Relaxed structures from a DFT study of these cases:
- N on O's site with added H near the interface of amorphous Al2O3 on bixbyite In2O3(001)
- N on O's site near the interface of amorphous Al2O3 on bixbyite In2O3(001)

They can include metastable forms and reference structures, such as a clean host or a free molecule. Learned potentials proposed many of the starting structures, and made any amorphous part.

A periodic cell (Al44HIn48NO137), relaxed in r2SCAN:
231
Lattice="10.1571 0 0 0 10.1571 0 0 0 26.5713" pbc="T T T"
O 6.509 4.058 0.106
O 1.968 4.528 0.255
O 3.892 9.487 0.34
In 2.686 7.784 0.941
In 7.886 2.713 1.107
In 0.096 4.978 1.068
In 7.607 7.77 1.135
In 0.219 9.844 1.054
In 5.299 0.592 1.242
In 2.714 2.806 1.225
In 5.352 5.451 1.25
O 9.323 1.258 2.077
O 1.208 6.457 2.126
O 6.319 9.116 2.124
O 4.211 4.05 2.216
O 4.015 6.81 2.327
O 1.73 9.187 2.395
O 3.672 1.359 2.533
O 8.747 4.155 2.467
O 6.798 6.357 2.515
O 9.082 8.677 2.456
O 6.513 1.763 2.614
O 1.377 3.658 2.666
In 7.836 0.142 3.312
In 2.663 5.267 3.303
In 0.49 7.782 3.637
In 9.984 2.697 3.667
In 5.527 7.783 3.66
In 4.926 2.7 3.754
In 2.671 0.178 3.976
In 7.802 5.25 4.048
O 4.011 8.752 4.736
O 8.751 1.295 4.849
O 1.36 1.73 4.809
O 6.45 3.707 4.812
O 9.112 6.836 4.788
O 6.8 9.215 4.843
O 3.666 4.167 4.889
O 1.739 6.382 4.865
O 9.217 4.057 5.244
O 6.328 6.465 5.225
O 1.256 9.136 5.186
O 4.108 1.363 5.266
In 0.165 0.522 6.202
In 2.692 2.736 6.211
In 7.785 2.722 6.21
In 5.226 4.931 6.225
In 0.163 5.616 6.211
In 2.678 7.809 6.197
In 7.765 7.805 6.203
In 5.239 9.992 6.197
O 6.354 1.387 7.164
O 1.275 4.08 7.187
O 4.108 6.475 7.182
O 9.199 9.145 7.157
O 1.723 1.311 7.549
O 6.812 4.159 7.54
O 8.742 6.391 7.545
O 3.65 9.234 7.51
O 9.123 1.758 7.615
O 1.343 6.85 7.623
O 6.423 8.778 7.617
O 4.03 3.71 7.654
In 7.784 0.187 8.384
In 2.689 5.298 8.417
In 0.494 2.737 8.733
In 5.589 2.744 8.738
In 4.868 7.816 8.739
In 9.966 7.822 8.761
In 2.673 0.182 9.07
In 7.778 5.277 9.084
O 6.419 6.845 9.824
O 1.353 8.786 9.85
O 6.832 1.327 9.913
O 4.036 1.762 9.855
O 9.117 3.69 9.86
O 1.704 4.192 9.949
O 8.744 9.254 9.935
O 3.634 6.42 9.976
O 1.255 1.417 10.309
O 6.368 4.088 10.296
O 9.197 6.464 10.319
O 4.119 9.18 10.265
In 5.268 0.536 11.208
In 2.691 2.765 11.229
In 7.789 2.743 11.283
In 0.132 4.904 11.299
In 5.248 5.626 11.276
In 7.727 7.818 11.258
In 2.701 7.887 11.35
In 0.174 10.033 11.345
O 4.155 4.008 12.177
O 6.264 9.144 12.225
O 9.148 1.396 12.39
O 1.222 6.414 12.352
H 2.921 0.469 12.46
O 3.587 1.215 12.619
O 6.38 1.821 12.617
O 8.756 4.135 12.64
O 6.812 6.38 12.598
O 9.046 8.792 12.63
O 1.367 3.624 12.719
O 4.042 6.833 12.7
N 1.754 9.302 12.694
In 7.658 0.127 13.427
In 2.708 5.266 13.393
In 0.39 7.807 13.749
In 4.961 2.786 13.849
In 10.008 2.722 13.914
In 5.518 7.732 13.931
In 7.891 5.334 14.149
In 2.46 10.038 14.544
O 3.745 4.166 14.812
O 8.923 7.018 14.867
O 6.958 8.969 14.903
O 6.716 3.562 15.091
O 4.179 8.969 15.085
O 8.635 1.099 15.229
O 5.74 1.256 15.202
O 1.011 1.395 15.156
O 6.1 6.115 15.242
O 9.339 4.158 15.33
O 2.161 6.266 15.282
O 1.008 8.836 15.566
Al 7.217 1.986 15.796
Al 7.987 8.075 15.965
Al 4.789 0.106 16.113
Al 10.054 0.185 16.166
O 3.293 1.069 16.303
Al 6.05 4.734 16.277
Al 3.039 4.909 16.297
O 1.581 3.846 16.444
Al 0.032 4.746 16.739
Al 1.63 7.264 16.7
Al 1.887 2.067 16.762
O 9.07 9.071 17.001
O 4.634 4.084 17.118
O 0.071 6.474 17.219
O 7.48 4.853 17.406
O 7.039 7.564 17.356
O 0.6 1.067 17.591
O 7.282 2.049 17.561
O 5.596 9.883 17.599
O 2.823 6.083 17.673
O 1.442 8.465 18.07
O 9.76 3.905 18.34
Al 7.999 3.442 18.436
Al 7.598 6.302 18.413
Al 9.845 8.134 18.404
O 2.458 2.76 18.483
Al 4.178 3.195 18.569
Al 5.856 8.275 18.59
Al 6.516 0.796 18.732
O 4.14 7.982 18.983
Al 0.754 0.69 19.323
O 5.011 1.8 19.384
Al 1.101 3.575 19.372
Al 3.362 6.207 19.41
O 6.212 6.577 19.41
Al 2.597 8.699 19.373
O 8.893 6.944 19.474
O 6.817 9.388 19.621
O 6.925 3.899 19.73
O 4.288 4.555 19.668
O 9.741 9.521 19.661
O 2.46 0.253 19.782
O 7.72 1.44 20.036
O 0.316 2.186 20.208
O 1.883 4.856 20.29
O 2.123 7.308 20.331
Al 5.946 5.306 20.61
Al 8.228 9.828 20.686
Al 3.942 1.006 20.78
Al 6.498 2.56 20.925
O 4.304 6.253 21.23
Al 8.568 6.778 21.276
Al 3.697 4.237 21.435
O 3.112 2.471 21.524
Al 9.281 2.269 21.595
O 5.551 1.214 21.738
O 7.313 5.668 21.747
Al 1.666 6.156 21.664
O 5.455 3.934 21.799
O 7.899 8.365 21.819
O 3.75 9.491 21.78
O 9.162 0.539 22.04
O 10.055 6.111 22.018
O 7.77 2.95 22.109
Al 3.995 7.715 22.201
O 0.162 3.389 22.536
O 2.516 4.673 22.724
Al 1.844 2.851 22.829
O 1.497 0.968 22.938
O 2.408 7.349 22.879
Al 6.942 4.237 23.091
Al 2.941 10.151 23.205
Al 0.014 0.074 23.409
Al 9.954 4.955 23.421
Al 6.947 8.291 23.36
Al 5.74 1.187 23.485
O 5.223 7.744 23.499
O 0.115 8.568 23.953
O 6.909 10.022 23.99
O 4.116 0.924 24.121
O 6.175 2.732 24.165
O 8.431 4.664 24.183
O 6.125 5.395 24.171
O 7.955 7.366 24.444
O 1.691 3.135 24.609
O 0.86 5.87 24.569
Al 1.762 7.713 24.552
O 2.495 9.364 24.665
O 9.509 1.059 24.789
Al 4.839 6.373 24.891
Al 2.342 4.868 25.137
O 4.123 4.6 25.314
Al 7.487 5.784 25.28
Al 7.938 0.363 25.377
Al 9.453 7.771 25.395
O 3.146 6.826 25.453
Al 0.486 2.256 25.578
Al 5.287 3.289 25.573
Al 3.242 0.488 25.75
O 6.028 6.752 26.288
O 0.883 8.078 26.321
O 8.618 9.154 26.302
O 4.239 2.025 26.427
O 1.609 1.179 26.533
O 6.958 1.192 26.515
O 9.606 3.24 26.549
O 8.799 6.345 26.549

A periodic cell (Al44HIn48NO137, charge +1, net moment 1 μB), relaxed in r2SCAN:
231
Lattice="10.1571 0 0 0 10.1571 0 0 0 26.5713" pbc="T T T"
O 6.687 4.114 0.059
O 2.108 4.529 0.156
O 3.89 9.341 0.319
In 0.175 4.938 1.004
In 2.621 7.718 0.973
In 0.204 9.79 1.068
In 7.944 2.705 1.167
In 2.744 2.762 1.182
In 5.295 5.399 1.171
In 7.616 7.708 1.178
In 5.251 0.494 1.295
O 9.313 1.22 2.071
O 1.202 6.405 2.114
O 6.323 9.069 2.131
O 4.25 3.97 2.192
O 3.991 6.742 2.302
O 1.713 9.131 2.406
O 3.656 1.298 2.541
O 8.806 4.149 2.474
O 6.754 6.282 2.492
O 9.082 8.635 2.466
O 6.516 1.714 2.586
O 1.395 3.618 2.59
In 7.838 0.106 3.339
In 2.676 5.209 3.307
In 10.011 2.681 3.678
In 0.488 7.733 3.66
In 5.513 7.716 3.663
In 4.934 2.649 3.762
In 2.662 0.133 3.997
In 7.798 5.209 4.042
O 4.005 8.699 4.729
O 8.763 1.269 4.849
O 1.365 1.704 4.809
O 6.46 3.659 4.81
O 9.105 6.795 4.788
O 6.79 9.168 4.837
O 3.672 4.119 4.88
O 1.739 6.337 4.852
O 9.223 4.022 5.245
O 6.329 6.419 5.219
O 1.252 9.1 5.201
O 4.107 1.317 5.263
In 0.163 0.493 6.224
In 2.7 2.695 6.225
In 7.79 2.691 6.23
In 5.233 4.888 6.237
In 0.162 5.573 6.221
In 2.682 7.764 6.211
In 7.76 7.768 6.208
In 5.239 9.954 6.202
O 6.346 1.358 7.167
O 1.281 4.04 7.196
O 4.113 6.434 7.186
O 9.182 9.118 7.162
O 8.737 6.355 7.544
O 3.652 9.203 7.516
O 1.726 1.28 7.557
O 9.127 1.727 7.634
O 6.812 4.125 7.55
O 1.342 6.803 7.619
O 6.421 8.745 7.612
O 4.036 3.661 7.657
In 7.758 0.166 8.401
In 2.693 5.246 8.428
In 4.873 7.801 8.75
In 9.957 7.787 8.746
In 0.505 2.714 8.761
In 5.583 2.708 8.774
In 2.687 0.172 9.083
In 7.774 5.255 9.095
O 6.427 6.837 9.837
O 1.341 8.764 9.808
O 6.805 1.296 9.933
O 4.019 1.752 9.925
O 9.122 3.679 9.869
O 8.723 9.219 9.939
O 1.715 4.16 9.986
O 3.641 6.391 9.957
O 1.258 1.393 10.326
O 6.369 4.077 10.304
O 9.204 6.449 10.326
O 4.107 9.17 10.291
In 5.21 0.551 11.315
In 2.683 2.714 11.339
In 7.794 2.732 11.282
In 0.141 4.901 11.311
In 5.263 5.629 11.288
In 2.672 7.812 11.274
In 7.737 7.8 11.289
In 0.104 10.017 11.285
H 2.438 10.064 12.089
O 4.135 4.069 12.176
O 6.291 9.151 12.228
O 9.175 1.394 12.378
O 1.219 6.469 12.371
N 1.807 9.391 12.535
O 6.429 1.834 12.628
O 6.811 6.384 12.619
O 8.762 4.144 12.658
O 4.035 6.886 12.682
O 9.113 8.765 12.666
O 1.368 3.68 12.768
O 3.634 1.357 12.854
In 7.681 0.152 13.423
In 2.738 5.303 13.397
In 4.93 2.788 13.828
In 0.377 7.731 13.837
In 9.989 2.759 13.929
In 5.493 7.783 13.933
In 7.872 5.333 14.173
In 2.53 0.102 14.367
O 3.891 4.349 14.843
O 8.906 6.993 14.932
O 6.958 9.001 14.878
O 1.037 1.469 15.146
O 6.713 3.611 15.066
O 4.143 9.074 15.055
O 8.656 1.148 15.208
O 5.77 1.31 15.201
O 6.109 6.201 15.273
O 2.085 6.319 15.251
O 9.35 4.182 15.382
O 1.058 8.932 15.438
Al 7.238 2.042 15.785
Al 7.954 8.101 15.947
Al 4.757 0.212 16.087
Al 10.088 0.217 16.119
Al 5.966 4.756 16.22
O 3.307 1.201 16.333
Al 3.074 4.991 16.302
O 1.628 3.932 16.472
Al 1.694 7.361 16.673
Al 1.872 2.136 16.782
Al 0.064 4.808 16.767
O 9.089 9.083 16.935
O 4.613 4.11 17.168
O 0.161 6.535 17.27
O 7.425 4.897 17.368
O 7.002 7.653 17.36
O 5.62 10.003 17.543
O 0.567 1.122 17.571
O 7.309 2.114 17.555
O 3.016 6.266 17.598
O 1.413 8.585 17.991
Al 9.815 8.126 18.339
Al 7.987 3.529 18.416
O 9.761 3.989 18.387
Al 7.417 6.322 18.382
O 2.389 2.816 18.547
Al 5.839 8.45 18.487
Al 4.114 3.233 18.599
Al 6.517 0.883 18.71
O 4.158 8.232 18.97
O 5.909 6.509 19.247
Al 0.696 0.718 19.3
Al 3.771 6.423 19.295
Al 2.543 8.764 19.302
O 4.985 1.847 19.392
O 8.727 6.954 19.433
Al 1.055 3.591 19.483
O 6.803 9.438 19.586
O 9.71 9.511 19.639
O 6.887 3.954 19.716
O 4.163 4.588 19.718
O 2.395 0.287 19.787
O 7.685 1.471 20.035
O 2.155 7.254 20.119
O 0.242 2.183 20.234
Al 5.856 5.292 20.61
O 1.775 4.712 20.657
Al 8.2 9.871 20.658
Al 3.899 1.011 20.765
Al 6.463 2.577 20.903
O 4.343 6.347 21.209
Al 8.448 6.808 21.236
Al 1.494 6.311 21.444
O 3.057 2.421 21.541
Al 3.579 4.219 21.491
Al 9.265 2.295 21.649
O 5.524 1.204 21.72
O 5.395 3.928 21.787
O 7.168 5.75 21.755
O 7.856 8.407 21.796
O 3.695 9.486 21.767
O 9.938 6.147 21.959
O 9.106 0.556 22.053
O 7.745 3.017 22.076
Al 3.944 7.734 22.186
O 0.17 3.38 22.629
O 2.305 7.298 22.741
Al 1.867 2.789 22.924
O 1.444 0.914 22.973
Al 6.815 4.219 23.084
O 2.793 4.453 23.084
Al 2.896 10.124 23.197
Al 6.956 8.326 23.343
Al 10.107 0.043 23.41
Al 9.862 4.967 23.388
Al 5.69 1.158 23.455
O 5.208 7.824 23.482
O 0.045 8.529 23.946
O 6.882 10.027 24.003
O 4.084 0.864 24.132
O 6.159 2.699 24.129
O 8.301 4.699 24.132
O 5.899 5.334 24.253
O 0.838 5.8 24.499
O 7.854 7.321 24.456
Al 1.7 7.59 24.481
O 2.514 9.222 24.613
O 1.726 2.977 24.699
O 9.468 1.023 24.807
Al 2.456 4.763 24.944
Al 4.897 6.664 24.866
O 3.168 6.651 25.251
Al 7.885 0.386 25.395
Al 7.412 5.687 25.37
Al 9.377 7.751 25.392
Al 0.488 2.156 25.603
O 4.279 4.368 25.599
Al 3.223 0.357 25.745
Al 5.522 2.999 25.732
O 6.008 6.796 26.303
O 0.866 7.99 26.284
O 8.557 9.159 26.319
O 6.859 1.355 26.42
O 1.599 1.048 26.547
O 4.258 1.867 26.472
O 8.782 6.316 26.538
O 9.654 3.205 26.554

A periodic cell (Al44HIn48NO137, charge +1, net moment 1 μB), relaxed in r2SCAN:
231
Lattice="10.1571 0 0 0 10.1571 0 0 0 26.5713" pbc="T T T"
O 6.495 4.043 0.116
O 1.965 4.53 0.257
O 3.88 9.48 0.344
In 2.684 7.772 0.931
In 0.086 4.976 1.049
In 0.218 9.834 1.048
In 7.88 2.704 1.096
In 7.596 7.763 1.13
In 5.296 0.578 1.232
In 2.707 2.797 1.215
In 5.344 5.443 1.244
O 9.319 1.245 2.08
O 1.205 6.442 2.125
O 6.304 9.102 2.136
O 4.204 4.042 2.217
O 4.008 6.808 2.344
O 1.727 9.173 2.412
O 3.669 1.342 2.541
O 8.749 4.141 2.465
O 6.79 6.347 2.519
O 9.076 8.665 2.461
O 6.512 1.747 2.612
O 1.381 3.637 2.67
In 7.83 0.129 3.3
In 2.657 5.25 3.291
In 0.493 7.768 3.625
In 4.923 2.675 3.736
In 9.982 2.676 3.65
In 5.517 7.766 3.666
In 2.673 0.158 3.977
In 7.801 5.229 4.032
O 1.354 1.705 4.81
O 6.454 3.672 4.807
O 9.122 6.812 4.781
O 4.018 8.734 4.814
O 6.798 9.202 4.846
O 8.747 1.273 4.855
O 3.661 4.131 4.884
O 1.741 6.361 4.868
O 9.214 4.034 5.243
O 6.333 6.442 5.234
O 1.266 9.114 5.215
O 4.11 1.332 5.283
In 0.156 0.507 6.193
In 2.69 2.711 6.194
In 7.792 2.699 6.208
In 5.235 4.873 6.189
In 0.166 5.586 6.19
In 2.66 7.786 6.212
In 7.786 7.791 6.167
In 5.254 9.979 6.208
O 4.091 6.406 7.125
O 6.359 1.363 7.187
O 1.272 4.048 7.188
O 9.194 9.132 7.166
O 1.731 1.282 7.545
O 6.809 4.134 7.543
O 8.739 6.367 7.537
O 9.131 1.739 7.628
O 1.346 6.811 7.628
O 6.45 8.75 7.606
O 4.029 3.673 7.659
O 3.715 9.166 7.697
In 7.787 0.181 8.396
In 2.68 5.242 8.403
In 4.954 7.651 8.6
In 0.509 2.723 8.734
In 9.943 7.787 8.733
In 5.588 2.728 8.751
In 2.64 0.194 9.088
In 7.787 5.252 9.077
O 6.424 6.844 9.84
O 1.331 8.745 9.819
O 6.843 1.329 9.933
O 4.059 1.721 9.901
O 9.129 3.673 9.852
O 3.654 6.479 9.908
O 8.734 9.227 9.946
O 1.74 4.167 9.982
O 1.258 1.399 10.315
O 6.373 4.093 10.297
O 9.201 6.441 10.323
O 3.735 9.421 10.857
In 5.33 0.671 11.348
In 2.698 2.693 11.331
In 7.807 2.753 11.291
In 0.123 4.852 11.3
In 5.251 5.625 11.294
In 2.505 7.66 11.289
In 7.765 7.799 11.299
In 0.116 10.032 11.296
H 3.237 9.902 11.554
O 4.143 4.041 12.165
O 6.329 9.181 12.179
O 9.168 1.385 12.374
O 1.164 6.369 12.392
O 8.744 4.143 12.648
O 6.79 6.4 12.61
N 1.652 9.248 12.65
O 6.462 1.882 12.683
O 1.348 3.619 12.735
O 3.987 6.847 12.66
O 9.148 8.75 12.688
O 3.634 1.318 12.829
In 2.714 5.238 13.401
In 7.704 0.128 13.456
In 4.909 2.743 13.897
In 9.984 2.733 13.939
In 0.393 7.668 13.91
In 5.473 7.747 13.93
In 7.833 5.307 14.17
In 2.531 0.081 14.34
O 3.765 4.22 14.829
O 8.869 6.97 14.913
O 6.958 8.949 14.868
O 4.144 9.035 15.008
O 1.029 1.429 15.122
O 6.689 3.576 15.107
O 8.655 1.125 15.213
O 5.781 1.234 15.211
O 6.047 6.131 15.242
O 2.088 6.304 15.24
O 9.319 4.17 15.339
O 1.07 8.907 15.484
Al 7.227 2.002 15.801
Al 7.963 8.084 15.974
Al 4.763 0.127 16.104
Al 10.104 0.184 16.129
O 3.315 1.152 16.26
Al 6.017 4.75 16.289
Al 3.034 4.919 16.306
O 1.572 3.876 16.43
Al 0.023 4.774 16.741
Al 1.665 7.298 16.707
Al 1.892 2.095 16.753
O 9.099 9.069 16.95
O 4.611 4.092 17.128
O 0.1 6.506 17.214
O 7.459 4.874 17.402
O 7.024 7.587 17.363
O 0.609 1.08 17.561
O 7.284 2.06 17.561
O 2.847 6.128 17.64
O 5.567 9.89 17.591
O 1.447 8.508 18.043
O 9.749 3.932 18.334
Al 7.988 3.461 18.434
Al 7.575 6.317 18.419
Al 9.848 8.139 18.385
O 2.439 2.781 18.474
Al 4.161 3.201 18.577
Al 5.836 8.292 18.594
Al 6.499 0.808 18.726
O 4.124 8 18.988
Al 0.742 0.706 19.3
O 4.997 1.808 19.38
Al 1.084 3.59 19.373
Al 3.363 6.231 19.409
O 6.189 6.591 19.41
Al 2.583 8.721 19.376
O 8.885 6.954 19.46
O 6.806 9.402 19.61
O 9.729 9.534 19.63
O 6.912 3.912 19.726
O 4.274 4.569 19.666
O 2.446 0.274 19.778
O 7.706 1.449 20.034
O 0.295 2.196 20.19
O 1.873 4.868 20.284
O 2.093 7.317 20.305
Al 5.933 5.316 20.611
Al 8.221 9.837 20.673
Al 3.93 1.016 20.78
Al 6.487 2.568 20.923
O 4.283 6.269 21.223
Al 8.561 6.786 21.268
Al 3.683 4.247 21.434
O 3.099 2.482 21.518
Al 9.269 2.274 21.587
O 5.537 1.224 21.736
O 7.302 5.679 21.744
Al 1.654 6.168 21.651
O 5.442 3.946 21.797
O 7.892 8.373 21.808
O 3.737 9.497 21.774
O 9.16 0.542 22.027
O 10.045 6.119 22.012
O 7.76 2.956 22.106
Al 3.989 7.725 22.204
O 0.153 3.392 22.527
O 2.503 4.681 22.726
Al 1.834 2.856 22.826
O 1.489 0.973 22.94
O 2.397 7.357 22.867
Al 6.934 4.24 23.089
Al 2.932 10.156 23.203
Al 0.005 0.076 23.4
Al 9.949 4.959 23.413
Al 6.942 8.295 23.35
Al 5.733 1.189 23.481
O 5.217 7.745 23.499
O 0.109 8.572 23.954
O 6.902 10.023 23.984
O 4.11 0.924 24.122
O 6.168 2.733 24.165
O 8.427 4.669 24.178
O 6.119 5.395 24.174
O 7.948 7.372 24.442
Al 1.754 7.713 24.541
O 1.681 3.139 24.609
O 0.851 5.878 24.571
O 2.491 9.361 24.661
O 9.5 1.055 24.785
Al 4.833 6.375 24.889
Al 2.335 4.868 25.133
O 4.117 4.601 25.323
Al 7.487 5.79 25.268
Al 7.931 0.355 25.372
O 3.138 6.827 25.45
Al 9.449 7.771 25.391
Al 0.478 2.25 25.57
Al 5.278 3.285 25.572
Al 3.236 0.48 25.746
O 6.022 6.751 26.292
O 0.877 8.081 26.329
O 8.611 9.15 26.307
O 4.233 2.017 26.431
O 1.601 1.174 26.534
O 6.953 1.178 26.516
O 9.602 3.231 26.55
O 8.792 6.342 26.547

A periodic cell (Al44HIn48NO137, charge +1, net moment 1 μB), relaxed in r2SCAN:
231
Lattice="10.1571 0 0 0 10.1571 0 0 0 26.5713" pbc="T T T"
O 6.496 4.038 0.122
O 1.961 4.53 0.269
O 3.878 9.482 0.35
In 2.678 7.777 0.934
In 0.212 9.841 1.046
In 7.88 2.703 1.109
In 0.079 4.977 1.057
In 7.593 7.765 1.122
In 5.291 0.585 1.241
In 2.702 2.795 1.22
In 5.339 5.44 1.238
O 9.323 1.252 2.094
O 1.194 6.444 2.129
O 6.309 9.108 2.126
O 4.198 4.044 2.219
O 4.002 6.802 2.324
O 1.715 9.183 2.409
O 3.658 1.35 2.547
O 8.749 4.144 2.475
O 6.786 6.348 2.51
O 9.069 8.67 2.453
O 6.504 1.751 2.624
O 1.383 3.627 2.691
In 7.829 0.131 3.303
In 2.654 5.256 3.291
In 0.48 7.783 3.622
In 5.514 7.77 3.644
In 4.912 2.693 3.744
In 9.98 2.684 3.676
In 2.655 0.17 3.98
In 7.789 5.239 4.034
O 4.004 8.743 4.74
O 6.436 3.696 4.81
O 9.101 6.835 4.783
O 6.794 9.204 4.843
O 8.744 1.276 4.861
O 1.345 1.716 4.881
O 3.658 4.161 4.9
O 1.735 6.383 4.856
O 6.319 6.455 5.224
O 1.243 9.13 5.214
O 4.092 1.352 5.281
O 9.2 4.047 5.254
In 0.14 0.502 6.225
In 2.705 2.723 6.216
In 7.758 2.701 6.191
In 5.224 4.918 6.218
In 0.152 5.628 6.169
In 2.675 7.793 6.187
In 7.748 7.792 6.191
In 5.237 9.975 6.176
O 1.283 4.102 7.136
O 6.336 1.369 7.169
O 4.108 6.464 7.188
O 9.169 9.138 7.187
O 6.803 4.135 7.544
O 8.731 6.37 7.542
O 3.646 9.226 7.51
O 9.094 1.746 7.628
O 1.341 6.829 7.623
O 6.407 8.758 7.614
O 1.671 1.351 7.707
O 4.025 3.686 7.668
In 7.733 0.167 8.397
In 2.693 5.278 8.398
In 0.435 2.851 8.623
In 4.868 7.803 8.735
In 9.947 7.782 8.736
In 5.591 2.718 8.753
In 2.727 0.159 9.073
In 7.764 5.258 9.079
O 6.412 6.835 9.831
O 1.306 8.803 9.819
O 6.797 1.287 9.94
O 4.041 1.764 9.905
O 9.125 3.655 9.872
O 1.696 4.095 9.924
O 8.675 9.182 9.945
O 3.611 6.388 9.967
O 6.378 4.077 10.297
O 9.198 6.427 10.324
O 4.105 9.163 10.294
O 1.516 1.215 10.732
In 5.202 0.541 11.332
In 7.769 2.708 11.289
In 2.825 2.868 11.302
In 0.132 4.883 11.316
In 5.27 5.644 11.278
In 2.674 7.835 11.292
In 7.711 7.763 11.306
In 10.151 9.879 11.329
H 1.971 0.762 11.478
O 4.218 4.096 12.221
O 6.286 9.132 12.239
O 9.152 1.334 12.35
O 1.211 6.454 12.369
O 8.755 4.098 12.642
O 6.806 6.352 12.624
N 1.726 9.302 12.599
O 6.413 1.819 12.652
O 1.383 3.686 12.713
O 4.035 6.883 12.678
O 9.082 8.679 12.725
O 3.625 1.329 12.804
In 2.744 5.31 13.409
In 7.645 0.127 13.467
In 4.916 2.721 13.904
In 10.016 2.72 13.9
In 0.362 7.628 13.919
In 5.497 7.737 13.964
In 7.836 5.267 14.171
In 2.562 0.072 14.333
O 3.756 4.207 14.822
O 8.863 6.924 14.943
O 6.967 8.94 14.904
O 4.151 9.023 15.036
O 1.048 1.429 15.101
O 6.696 3.558 15.11
O 8.668 1.112 15.201
O 5.804 1.214 15.213
O 2.095 6.3 15.246
O 9.334 4.137 15.33
O 6.051 6.112 15.257
O 1.065 8.906 15.433
Al 7.25 1.99 15.805
Al 7.976 8.065 15.989
Al 4.777 0.119 16.116
Al 10.11 0.177 16.104
O 3.333 1.157 16.253
Al 6.027 4.733 16.299
Al 3.046 4.895 16.308
O 1.578 3.868 16.436
Al 1.901 2.087 16.742
Al 0.024 4.756 16.736
Al 1.685 7.267 16.72
O 9.123 9.053 16.944
O 4.619 4.069 17.127
O 0.117 6.487 17.219
O 7.471 4.86 17.407
O 7.039 7.577 17.377
O 0.622 1.066 17.542
O 7.297 2.047 17.565
O 2.865 6.109 17.64
O 5.573 9.882 17.604
O 1.465 8.499 18.026
O 9.756 3.919 18.332
Al 7.998 3.446 18.442
Al 7.587 6.303 18.427
Al 9.864 8.13 18.383
O 2.446 2.767 18.473
Al 4.167 3.187 18.58
Al 5.848 8.281 18.603
Al 6.51 0.799 18.733
O 4.135 7.986 18.991
Al 0.755 0.701 19.287
O 5.008 1.799 19.384
Al 1.093 3.582 19.368
Al 3.366 6.215 19.413
O 6.202 6.582 19.419
Al 2.595 8.712 19.369
O 8.899 6.945 19.463
O 6.819 9.394 19.616
O 9.744 9.527 19.624
O 6.922 3.904 19.731
O 4.284 4.557 19.667
O 2.456 0.265 19.77
O 7.718 1.444 20.036
O 0.304 2.186 20.183
O 1.88 4.867 20.271
O 2.095 7.313 20.3
Al 5.942 5.307 20.616
Al 8.238 9.828 20.673
Al 3.937 1.008 20.782
Al 6.495 2.56 20.928
O 4.286 6.26 21.223
Al 8.57 6.778 21.271
Al 3.693 4.238 21.435
O 3.105 2.474 21.518
Al 9.276 2.267 21.582
Al 1.661 6.162 21.648
O 5.544 1.217 21.738
O 7.311 5.671 21.748
O 5.45 3.938 21.801
O 7.903 8.367 21.809
O 3.741 9.493 21.775
O 9.172 0.535 22.025
O 10.054 6.111 22.013
O 7.767 2.946 22.111
Al 3.994 7.719 22.203
O 0.159 3.388 22.521
O 2.506 4.676 22.715
Al 1.839 2.855 22.828
O 1.496 0.973 22.948
O 2.401 7.353 22.864
Al 6.943 4.232 23.093
Al 2.938 10.153 23.205
Al 6.949 8.292 23.35
Al 0.011 0.076 23.404
Al 9.958 4.953 23.414
Al 5.737 1.185 23.483
O 5.224 7.739 23.495
O 0.115 8.571 23.953
O 6.906 10.02 23.985
O 4.113 0.924 24.124
O 6.174 2.728 24.17
O 8.435 4.664 24.18
O 6.124 5.388 24.175
O 7.954 7.369 24.439
Al 1.759 7.709 24.538
O 1.677 3.149 24.61
O 0.855 5.878 24.572
O 2.499 9.355 24.662
O 9.5 1.058 24.784
Al 4.838 6.37 24.887
Al 2.337 4.875 25.148
O 4.12 4.597 25.329
Al 7.492 5.789 25.267
Al 7.931 0.359 25.373
O 3.14 6.819 25.446
Al 9.454 7.77 25.39
Al 0.477 2.255 25.571
Al 5.282 3.28 25.576
Al 3.236 0.479 25.748
O 6.027 6.749 26.287
O 0.88 8.081 26.327
O 8.615 9.151 26.301
O 4.232 2.016 26.434
O 1.6 1.176 26.53
O 6.956 1.178 26.524
O 8.795 6.342 26.546
O 9.601 3.23 26.557
